Relaxed structures: Pnma GdScO3(110) on 4H SiC(11-20)

1 cell of GdScO3(110) on 1 of SiC(11-20), with [001] along [1-100]; the film is strained by +3.0% and −2.3% in the plane and +0.2% along its normal. The learned potential PET-MAD placed the film on the substrate, for up to three pairs of terminations. DFT then relaxed up to 6 Å on each side of the interface, with the rest of the substrate held and the rest of the film rigid, and the same atoms of each slab alone.

The interface (48 C, 16 Gd, 48 O, 16 Sc and 48 Si atoms), relaxed in r2SCAN+rVV10:
176
Lattice="5.3243 0 0 0 10.0628 0 0 0 50.4" pbc="T T F"
C 2.645 1.851 6.962
C 0.902 4.351 7.044
C 2.679 6.88 6.967
C 4.418 9.383 7.045
Si 2.85 0.123 7.204
Si 1.081 2.62 7.231
Si 2.468 5.153 7.207
Si 4.242 7.652 7.234
C 5.302 1.866 8.5
Si 3.545 2.509 8.453
C 3.55 4.388 8.498
Si 5.302 5.022 8.479
C 0.02 6.898 8.5
Si 1.777 7.544 8.454
C 1.769 9.423 8.498
Si 0.018 10.053 8.481
C 2.665 1.886 10.038
C 2.658 6.919 10.037
Si 0.885 2.518 10.069
C 0.871 4.41 10.05
Si 2.649 5.029 10.065
Si 4.438 7.549 10.069
C 4.45 9.441 10.053
Si 2.672 10.06 10.065
C 5.322 1.882 11.589
Si 3.547 2.513 11.583
C 3.547 4.406 11.586
Si 5.322 5.027 11.589
C 0.002 6.913 11.589
Si 1.776 7.545 11.583
C 1.777 9.437 11.586
Si 0.002 10.059 11.589
C 2.662 1.884 13.123
Si 0.887 2.515 13.123
C 0.887 4.407 13.123
Si 2.662 5.03 13.123
C 2.662 6.916 13.123
Si 4.437 7.546 13.123
C 4.437 9.438 13.123
Si 2.662 10.062 13.123
C 0 1.884 14.66
Si 3.549 2.515 14.66
C 3.549 4.407 14.66
Si 0 5.03 14.66
C 0 6.916 14.66
Si 1.775 7.546 14.66
C 1.775 9.438 14.66
Si 0 10.062 14.66
C 2.662 1.884 16.197
Si 0.887 2.515 16.197
C 0.887 4.407 16.197
Si 2.662 5.03 16.197
C 2.662 6.916 16.197
Si 4.437 7.546 16.197
C 4.437 9.438 16.197
Si 2.662 10.062 16.197
C 0 1.884 17.734
Si 3.549 2.515 17.734
C 3.549 4.407 17.734
Si 0 5.03 17.734
C 0 6.916 17.734
Si 1.775 7.546 17.734
C 1.775 9.438 17.734
Si 0 10.062 17.734
C 2.656 1.881 19.278
Si 0.881 2.513 19.284
C 0.892 4.403 19.271
Si 2.667 5.031 19.269
C 2.67 6.918 19.26
Si 4.442 7.548 19.256
C 4.432 9.443 19.286
Si 2.653 10.057 19.288
C 5.322 1.884 20.842
Si 3.549 2.52 20.8
C 3.559 4.409 20.802
Si 0.014 5.031 20.806
C 0.014 6.921 20.763
Si 1.784 7.548 20.789
C 1.763 9.443 20.834
Si 5.306 10.06 20.844
C 0.933 4.378 22.343
C 2.713 6.917 22.311
Si 4.467 7.556 22.303
C 2.639 1.86 22.378
Si 0.885 2.51 22.403
Si 2.687 5.035 22.365
C 4.399 9.446 22.405
Si 2.619 10.037 22.423
Si 3.72 2.649 23.635
C 0.104 6.869 23.673
Si 1.765 7.574 23.75
C 3.634 4.39 23.825
Si 0.029 5.061 23.811
C 1.68 9.414 23.917
Si 5.279 0.019 23.954
C 5.32 1.875 23.981
O 2.52 7.189 25.246
O 0.697 4.775 25.333
O 4.443 9.587 25.406
Gd 4.701 7.228 25.763
Sc 0.458 2.837 26.042
Sc 2.339 9.288 26.05
O 1.64 1.002 26.864
Gd 2.157 5.693 27.034
O 0.9 8.129 27.107
O 4.371 2.385 27.414
O 4.354 5.716 27.526
O 1.503 3.685 27.571
Gd 5.036 0.179 27.746
O 3.535 8.476 27.812
Sc 2.556 2.205 28.436
Sc 5.099 7.263 28.71
O 1.355 6.056 29.131
Gd 5.259 4 29.266
O 3.466 0.688 29.572
O 0.418 9.074 29.577
O 0.865 1.92 29.733
O 3.128 3.695 29.895
Gd 2.576 8.702 29.987
O 3.987 6.736 30.284
Sc 5.08 0.512 30.849
Sc 2.417 5.545 30.849
O 0.803 4.372 31.459
Gd 2.285 2.377 31.702
O 1.742 7.395 31.769
O 4.072 9.047 31.949
O 1.409 0.307 32.079
O 4.404 1.955 32.263
Gd 4.944 6.976 32.325
O 3.465 4.979 32.568
Sc 5.08 3.808 33.177
Sc 2.418 8.841 33.177
O 1.371 2.64 33.788
Gd 5.214 0.639 34.029
O 0.431 5.657 34.096
O 3.427 7.311 34.276
O 0.764 8.632 34.406
O 3.094 0.22 34.591
Gd 2.552 5.239 34.652
O 4.032 3.241 34.896
Sc 2.417 2.073 35.505
Sc 5.08 7.103 35.505
O 0.803 0.901 36.115
O 1.742 3.923 36.425
Gd 2.285 8.968 36.358
O 4.072 5.575 36.605
O 1.409 6.898 36.735
O 4.404 8.547 36.919
Gd 4.944 3.505 36.982
O 3.465 1.507 37.224
Sc 5.08 0.337 37.833
Sc 2.418 5.369 37.833
O 1.369 9.25 38.365
Gd 5.208 7.193 38.623
O 0.446 2.198 38.722
O 3.498 3.906 38.901
O 0.783 5.16 39.054
Gd 2.555 1.883 39.233
O 3.093 6.868 39.204
O 3.997 9.892 39.524
Sc 2.419 8.704 40.007
Sc 5.129 3.695 40.268
O 0.762 7.62 40.636
Gd 2.381 5.577 41.02
O 1.652 0.508 41.069
O 4.053 2.103 41.18
O 1.591 3.465 41.26
O 4.458 5.227 41.514
Gd 4.835 10.059 41.625
O 3.488 8.153 41.724
Sc 2.455 1.915 42.284
Sc 5.228 6.947 42.294
O 1.717 6.414 42.981
O 0.291 8.755 43.303
O 3.247 0.487 43.38
Gd 2.361 8.542 43.506

The strained slab of Pnma GdScO3(110) alone (16 Gd, 48 O and 16 Sc atoms), relaxed in r2SCAN+rVV10:
80
Lattice="5.3243 0 0 0 10.0628 0 0 0 32" pbc="T T F"
Gd 5.07 7.472 6.752
O 0.626 5.432 6.907
O 2.966 7.272 6.949
O 4.398 9.613 7.31
Sc 5.173 4.016 8.022
Sc 2.6 9.061 7.992
O 0.851 7.876 8.581
Gd 2.223 5.959 8.696
O 1.857 0.709 8.802
O 4.295 2.504 9.082
O 1.435 3.832 9.131
O 4.395 5.454 9.215
Gd 5.073 0.359 9.313
O 3.446 8.334 9.639
Sc 2.502 2.246 10.055
Sc 5.105 7.279 10.297
O 1.377 6.136 10.812
Gd 5.248 4.049 11.075
O 0.422 9.101 11.14
O 3.478 0.782 11.282
O 0.858 1.986 11.395
O 3.104 3.744 11.575
Gd 2.573 8.774 11.691
O 4.056 6.708 11.935
Sc 5.111 0.545 12.506
Sc 2.448 5.578 12.507
O 0.834 4.405 13.116
Gd 2.316 2.41 13.359
O 1.772 7.428 13.427
O 4.103 9.08 13.606
O 1.44 0.34 13.736
O 4.435 1.989 13.921
Gd 4.975 7.01 13.983
O 3.496 5.012 14.225
Sc 5.111 3.841 14.834
Sc 2.449 8.874 14.834
O 1.402 2.673 15.445
Gd 5.245 0.673 15.687
O 0.462 5.691 15.753
O 3.458 7.344 15.933
O 0.795 8.665 16.064
O 3.125 0.253 16.248
Gd 2.583 5.272 16.309
O 4.063 3.275 16.553
Sc 2.448 2.106 17.163
Sc 5.111 7.137 17.163
O 0.834 0.934 17.773
Gd 2.316 9.001 18.015
O 1.772 3.957 18.083
O 4.103 5.608 18.262
O 1.44 6.931 18.392
Gd 4.975 3.538 18.639
O 4.435 8.58 18.577
O 3.496 1.541 18.881
Sc 5.111 0.37 19.49
Sc 2.449 5.402 19.49
O 1.399 9.283 20.023
Gd 5.239 7.226 20.281
O 0.477 2.231 20.379
O 3.529 3.939 20.559
O 0.814 5.194 20.712
Gd 2.586 1.916 20.89
O 3.124 6.901 20.862
O 4.028 9.925 21.182
Sc 2.45 8.738 21.664
Sc 5.16 3.728 21.925
O 0.793 7.653 22.294
O 1.682 0.541 22.727
Gd 2.412 5.61 22.677
O 4.084 2.136 22.838
O 1.622 3.498 22.917
O 4.489 5.261 23.171
Gd 4.866 0.03 23.282
O 3.519 8.186 23.382
Sc 2.486 1.949 23.942
Sc 5.259 6.981 23.951
O 1.748 6.447 24.639
O 3.278 0.52 25.038
O 0.322 8.788 24.961
Gd 2.392 8.575 25.163

The interface (48 C, 16 Gd, 48 O, 16 Sc and 48 Si atoms), relaxed in r2SCAN+rVV10:
176
Lattice="5.3243 0 0 0 10.0628 0 0 0 50.4" pbc="T T F"
C 2.645 1.851 6.857
C 0.902 4.351 6.938
C 2.679 6.88 6.861
C 4.418 9.383 6.94
Si 2.85 0.123 7.099
Si 1.081 2.62 7.126
Si 2.468 5.153 7.102
Si 4.242 7.652 7.128
Si 3.545 2.509 8.348
Si 1.777 7.544 8.348
C 5.302 1.866 8.395
C 3.55 4.388 8.392
Si 5.302 5.022 8.373
C 0.02 6.898 8.395
C 1.769 9.423 8.392
Si 0.018 10.053 8.375
C 2.665 1.886 9.932
C 0.871 4.41 9.944
C 2.658 6.919 9.931
C 4.45 9.441 9.947
Si 0.885 2.518 9.963
Si 2.649 5.029 9.959
Si 4.438 7.549 9.963
Si 2.672 10.06 9.959
C 5.322 1.882 11.484
Si 3.547 2.513 11.477
C 3.547 4.406 11.481
Si 5.322 5.027 11.483
C 0.002 6.913 11.483
Si 1.776 7.545 11.477
C 1.777 9.437 11.481
Si 0.002 10.059 11.483
C 2.662 1.884 13.018
Si 0.887 2.515 13.018
C 0.887 4.407 13.018
Si 2.662 5.03 13.018
C 2.662 6.916 13.018
Si 4.437 7.546 13.018
C 4.437 9.438 13.018
Si 2.662 10.062 13.018
C 0 1.884 14.555
Si 3.549 2.515 14.555
C 3.549 4.407 14.555
Si 0 5.03 14.555
C 0 6.916 14.555
Si 1.775 7.546 14.555
C 1.775 9.438 14.555
Si 0 10.062 14.555
C 2.662 1.884 16.092
Si 0.887 2.515 16.092
C 0.887 4.407 16.092
Si 2.662 5.03 16.092
C 2.662 6.916 16.092
Si 4.437 7.546 16.092
C 4.437 9.438 16.092
Si 2.662 10.062 16.092
C 0 1.884 17.628
Si 3.549 2.515 17.628
C 3.549 4.407 17.628
Si 0 5.03 17.628
C 0 6.916 17.628
Si 1.775 7.546 17.628
C 1.775 9.438 17.628
Si 0 10.062 17.628
Si 4.435 7.547 19.142
C 2.655 1.881 19.168
Si 0.879 2.514 19.185
C 0.891 4.404 19.177
Si 2.667 5.03 19.173
C 2.664 6.915 19.156
C 4.439 9.443 19.172
Si 2.66 10.055 19.175
C 5.32 6.915 20.645
Si 5.321 0.003 20.721
C 5.317 1.892 20.744
Si 3.54 2.518 20.691
C 3.555 4.407 20.72
Si 0.01 5.03 20.717
Si 1.763 7.546 20.677
C 1.776 9.441 20.713
C 2.668 6.908 22.211
Si 4.42 7.558 22.16
C 2.614 1.864 22.254
Si 0.861 2.507 22.346
C 0.929 4.379 22.284
Si 2.684 5.028 22.291
C 4.426 9.44 22.259
Si 2.658 10.04 22.293
Si 3.706 2.612 23.495
C 0.007 6.888 23.544
Si 1.667 7.589 23.617
Si 0.028 5.092 23.734
Si 0.051 0.014 23.764
C 3.619 4.376 23.79
C 1.764 9.436 23.776
C 5.255 1.847 23.896
O 2.175 7.183 25.173
O 4.859 9.414 25.26
O 0.504 4.95 25.375
Gd 4.306 7.18 25.563
Sc 4.192 3.881 26.088
Sc 1.567 8.988 26.051
O 2.909 2.509 26.681
Gd 4.241 0.722 27.005
O 3.646 5.591 27.11
O 0.563 7.523 27.293
O 3.199 8.716 27.348
Gd 1.438 5.389 27.443
O 1.047 0.389 27.459
O 0.079 3.31 27.702
Sc 1.711 2.214 28.329
Sc 4.27 7.217 28.514
O 3.279 1.041 29.045
O 2.299 4.051 29.265
Gd 1.759 9.127 29.258
O 5.298 5.729 29.515
O 2.62 7.01 29.666
Gd 4.454 3.606 29.83
O 4.94 8.71 29.803
O 0.619 1.591 30.082
Sc 4.305 0.481 30.724
Sc 1.644 5.512 30.724
O 2.691 9.372 31.334
O 3.629 2.332 31.644
Gd 4.173 7.376 31.577
O 0.635 3.983 31.824
O 3.297 5.306 31.954
O 0.967 6.955 32.139
Gd 1.508 1.913 32.201
O 0.028 9.978 32.443
Sc 4.305 3.777 33.052
Sc 1.643 8.808 33.052
O 3.259 7.639 33.663
Gd 1.777 5.639 33.905
O 2.319 0.594 33.971
O 5.314 2.248 34.151
O 2.652 3.569 34.282
Gd 4.44 0.176 34.527
O 4.982 5.219 34.466
O 0.596 8.241 34.771
Sc 1.644 2.04 35.38
Sc 4.305 7.073 35.381
O 2.691 5.9 35.99
Gd 4.173 3.905 36.233
O 3.629 8.923 36.3
O 0.635 0.512 36.48
O 3.297 1.835 36.61
O 0.967 3.483 36.795
Gd 1.508 8.505 36.857
O 0.028 6.507 37.099
Sc 4.305 0.306 37.708
Sc 1.643 5.336 37.708
O 3.295 4.189 38.309
Gd 1.812 2.223 38.53
O 2.296 7.198 38.599
O 5.283 8.844 38.684
O 2.626 0.116 38.932
Gd 4.406 6.754 39.137
O 5.054 1.776 39.223
O 0.616 4.817 39.386
Sc 1.531 8.665 39.936
Sc 4.414 3.646 40.111
O 2.747 2.434 40.624
Gd 3.962 0.401 40.943
O 3.665 5.437 40.895
O 0.474 7.22 40.992
O 3.16 8.427 41.162
O 0.746 0.054 41.382
Gd 1.568 5.319 41.42
O 0.331 3.475 41.854
Sc 1.488 1.842 42.034
Sc 4.129 7.074 42.359
O 2.811 0.693 42.886
O 2.316 6.618 43.076
Gd 1.605 8.711 43.063
O 4.961 8.285 43.589

The strained slab of Pnma GdScO3(110) alone (16 Gd, 48 O and 16 Sc atoms), relaxed in r2SCAN+rVV10:
80
Lattice="5.3243 0 0 0 10.0628 0 0 0 32" pbc="T T F"
O 2.294 7.594 6.621
Gd 4.322 7.211 7.09
O 5.018 9.32 7.088
O 0.209 5.165 7.28
Sc 1.5 8.854 7.825
Sc 4.206 4.025 8.124
O 2.999 2.439 8.353
Gd 4.26 0.568 8.765
O 3.493 5.782 8.829
O 0.525 7.526 9.044
O 3.17 8.689 9.17
O 1.068 0.44 9.254
Gd 1.35 5.468 9.262
O 0.112 3.41 9.546
Sc 1.779 2.222 10.076
Sc 4.218 7.255 10.255
O 3.308 1.071 10.827
O 2.372 4.073 11.014
Gd 1.764 9.173 11.055
O 5.304 5.758 11.294
O 2.625 7.047 11.481
O 4.945 8.744 11.57
Gd 4.492 3.621 11.666
O 0.658 1.621 11.867
Sc 4.331 0.506 12.507
Sc 1.67 5.536 12.506
O 2.717 9.396 13.116
O 3.656 2.356 13.427
Gd 4.199 7.401 13.359
O 0.662 4.008 13.606
O 3.323 5.331 13.736
O 0.994 6.98 13.921
Gd 1.534 1.938 13.983
O 0.055 10.003 14.225
Sc 4.332 3.802 14.834
Sc 1.669 8.832 14.834
O 3.285 7.664 15.445
Gd 1.804 5.663 15.687
O 2.345 0.619 15.753
O 0.016 2.272 15.933
O 2.678 3.593 16.064
O 5.008 5.244 16.248
Gd 4.466 0.201 16.309
O 0.622 8.266 16.553
Sc 1.67 2.065 17.163
Sc 4.331 7.097 17.163
O 2.717 5.925 17.773
Gd 4.199 3.929 18.015
O 3.656 8.947 18.083
O 0.662 0.536 18.262
O 3.323 1.859 18.392
O 0.994 3.508 18.577
Gd 1.534 8.529 18.639
O 0.055 6.532 18.881
Sc 4.332 0.33 19.49
Sc 1.669 5.361 19.49
O 3.321 4.214 20.091
Gd 1.838 2.248 20.312
O 2.322 7.223 20.382
O 5.31 8.869 20.466
O 2.652 0.141 20.714
Gd 4.432 6.779 20.919
O 5.081 1.801 21.005
O 0.642 4.841 21.168
Sc 1.558 8.689 21.718
Sc 4.44 3.671 21.893
O 2.773 2.459 22.406
Gd 3.988 0.426 22.725
O 3.691 5.462 22.677
O 0.5 7.244 22.774
O 3.186 8.451 22.944
O 0.773 0.079 23.165
Gd 1.595 5.343 23.202
O 0.358 3.5 23.636
Sc 1.514 1.867 23.816
Sc 4.155 7.099 24.141
O 2.837 0.717 24.669
Gd 1.632 8.736 24.845
O 2.342 6.643 24.858
O 4.987 8.31 25.371
